Relaxed crystal structures

RhCd2 (P4/mmm), relaxed in r2SCAN:
{"group": "P4/mmm", "cell": {"a": 4.524, "c": 3.034}, "sites": [["Rh", "1a", 0, 0, 0], ["Cd", "2e", 0, 0.5, 0.5]]}

RhZn2 (P4/mmm), relaxed in r2SCAN:
{"group": "P4/mmm", "cell": {"a": 4.143, "c": 2.868}, "sites": [["Rh", "1a", 0, 0, 0], ["Zn", "2e", 0, 0.5, 0.5]]}

Mg2Rh (P4/mmm), relaxed in r2SCAN:
{"group": "P4/mmm", "cell": {"a": 4.405, "c": 3.006}, "sites": [["Rh", "1a", 0, 0, 0], ["Mg", "2e", 0, 0.5, 0.5]]}

Li2Rh (P6/mmm), relaxed in PBE:
{"group": "P6/mmm", "cell": {"a": 4.343, "c": 2.474}, "sites": [["Rh", "1a", 0, 0, 0], ["Li", "2d", "1/3", "2/3", 0.5]]}

RhIn2 (Fm-3m), relaxed in PBE:
{"group": "Fm-3m", "cell": {"a": 6.39}, "sites": [["Rh", "4a", 0, 0, 0], ["In", "8c", 0.25, 0.25, 0.25]]}

RhBe2 (Cmcm), relaxed in PBEsol:
{"group": "Cmcm", "cell": {"a": 2.785, "b": 11.542, "c": 3.635}, "sites": [["Rh", "4c", 0, 0.1006, 0.25], ["Be", "4c", 0, 0.4334, 0.25], ["Be", "4c", 0, 0.7659, 0.25]]}

RhZn2 (Cmcm), relaxed in PBEsol:
{"group": "Cmcm", "cell": {"a": 2.975, "b": 12.938, "c": 4.136}, "sites": [["Rh", "4c", 0, 0.1018, 0.25], ["Zn", "4c", 0, 0.4356, 0.25], ["Zn", "4c", 0, 0.7677, 0.25]]}
